Relaxed crystal structures

CsCuI2 (I-4m2), no spin, relaxed in r2SCAN+rVV10:
{"group": "I-4m2", "cell": {"a": 4.461, "c": 14.382}, "sites": [["Cs", "2a", 0, 0, 0], ["Cu", "2c", 0, 0.5, 0.25], ["I", "4e", 0, 0, 0.3474]]}

Cs2AgCuI4 (P-4m2), relaxed in r2SCAN+rVV10:
{"group": "P-4m2", "cell": {"a": 4.54, "c": 14.724}, "sites": [["Cu", "1a", 0, 0, 0], ["Ag", "1c", 0.5, 0.5, 0.5], ["Cs", "2g", 0, 0.5, 0.7612], ["I", "2g", 0, 0.5, 0.0924], ["I", "2g", 0, 0.5, 0.3852]]}

RbNaCuI3 (Cmcm), relaxed in r2SCAN+rVV10:
{"group": "Cmcm", "cell": {"a": 4.491, "b": 15.351, "c": 11.851}, "sites": [["Rb", "4c", 0, 0.7427, 0.25], ["Na", "4a", 0, 0, 0], ["Cu", "4c", 0, 0.456, 0.25], ["I", "8f", 0, 0.3638, 0.0652], ["I", "4c", 0, 0.0548, 0.25]]}

Rb3CuI4 (I-43m), no spin, relaxed in r2SCAN+rVV10:
{"group": "I-43m", "cell": {"a": 8.56}, "sites": [["Rb", "6b", 0, 0.5, 0.5], ["Cu", "2a", 0, 0, 0], ["I", "8c", 0.181, 0.181, 0.181]]}

CsNaCuI3 (Cmcm), relaxed in r2SCAN+rVV10:
{"group": "Cmcm", "cell": {"a": 4.521, "b": 16.015, "c": 11.899}, "sites": [["Cs", "4c", 0, 0.7377, 0.25], ["Na", "4a", 0, 0, 0], ["Cu", "4c", 0, 0.452, 0.25], ["I", "8f", 0, 0.368, 0.0619], ["I", "4c", 0, 0.0455, 0.25]]}

CsKCuI3 (Cmcm), no spin, relaxed in r2SCAN+rVV10:
{"group": "Cmcm", "cell": {"a": 4.667, "b": 15.751, "c": 13.078}, "sites": [["Cs", "4c", 0, 0.7293, 0.25], ["K", "4a", 0, 0, 0], ["Cu", "4c", 0, 0.4408, 0.25], ["I", "8f", 0, 0.355, 0.0798], ["I", "4c", 0, 0.0362, 0.25]]}

CsTlCuI3 (Cmcm), no spin, relaxed in r2SCAN+rVV10:
{"group": "Cmcm", "cell": {"a": 4.607, "b": 15.832, "c": 13.18}, "sites": [["Cs", "4c", 0, 0.7265, 0.25], ["Tl", "4a", 0, 0, 0], ["Cu", "4c", 0, 0.4394, 0.25], ["I", "8f", 0, 0.3527, 0.0812], ["I", "4c", 0, 0.034, 0.25]]}

KCuI2 (I4/mcm), relaxed in r2SCAN+rVV10:
{"group": "I4/mcm", "cell": {"a": 8.234, "c": 7.279}, "sites": [["K", "4a", 0, 0, 0.25], ["Cu", "4b", 0, 0.5, 0.25], ["I", "8h", 0.1661, 0.6661, 0]]}

NaTl2CuI4 (I-42m), no spin, relaxed in r2SCAN+rVV10:
{"group": "I-42m", "cell": {"a": 8.309, "c": 7.672}, "sites": [["Tl", "4c", 0, 0.5, 0], ["Na", "2b", 0, 0, 0.5], ["Cu", "2a", 0, 0, 0], ["I", "8i", 0.1781, 0.1781, 0.2122]]}

Tl2AgCuI4 (I-42m), relaxed in r2SCAN:
{"group": "I-42m", "cell": {"a": 8.401, "c": 7.536}, "sites": [["Tl", "4c", 0, 0.5, 0], ["Ag", "2b", 0, 0, 0.5], ["Cu", "2a", 0, 0, 0], ["I", "8i", 0.1706, 0.1706, 0.2281]]}

Rb2AgCuI4 (I-42m), relaxed in r2SCAN:
{"group": "I-42m", "cell": {"a": 8.603, "c": 7.754}, "sites": [["Rb", "4c", 0, 0.5, 0], ["Ag", "2b", 0, 0, 0.5], ["Cu", "2a", 0, 0, 0], ["I", "8i", 0.1643, 0.1643, 0.2291]]}

Rb2LiCuI4 (I-42m), relaxed in r2SCAN:
{"group": "I-42m", "cell": {"a": 8.66, "c": 7.589}, "sites": [["Rb", "4c", 0, 0.5, 0], ["Li", "2b", 0, 0, 0.5], ["Cu", "2a", 0, 0, 0], ["I", "8i", 0.1633, 0.1633, 0.2338]]}

Tl2AgCuI4 (I-42m), relaxed in r2SCAN+rVV10:
{"group": "I-42m", "cell": {"a": 8.273, "c": 7.448}, "sites": [["Tl", "4c", 0, 0.5, 0], ["Ag", "2b", 0, 0, 0.5], ["Cu", "2a", 0, 0, 0], ["I", "8i", 0.1732, 0.1732, 0.2287]]}
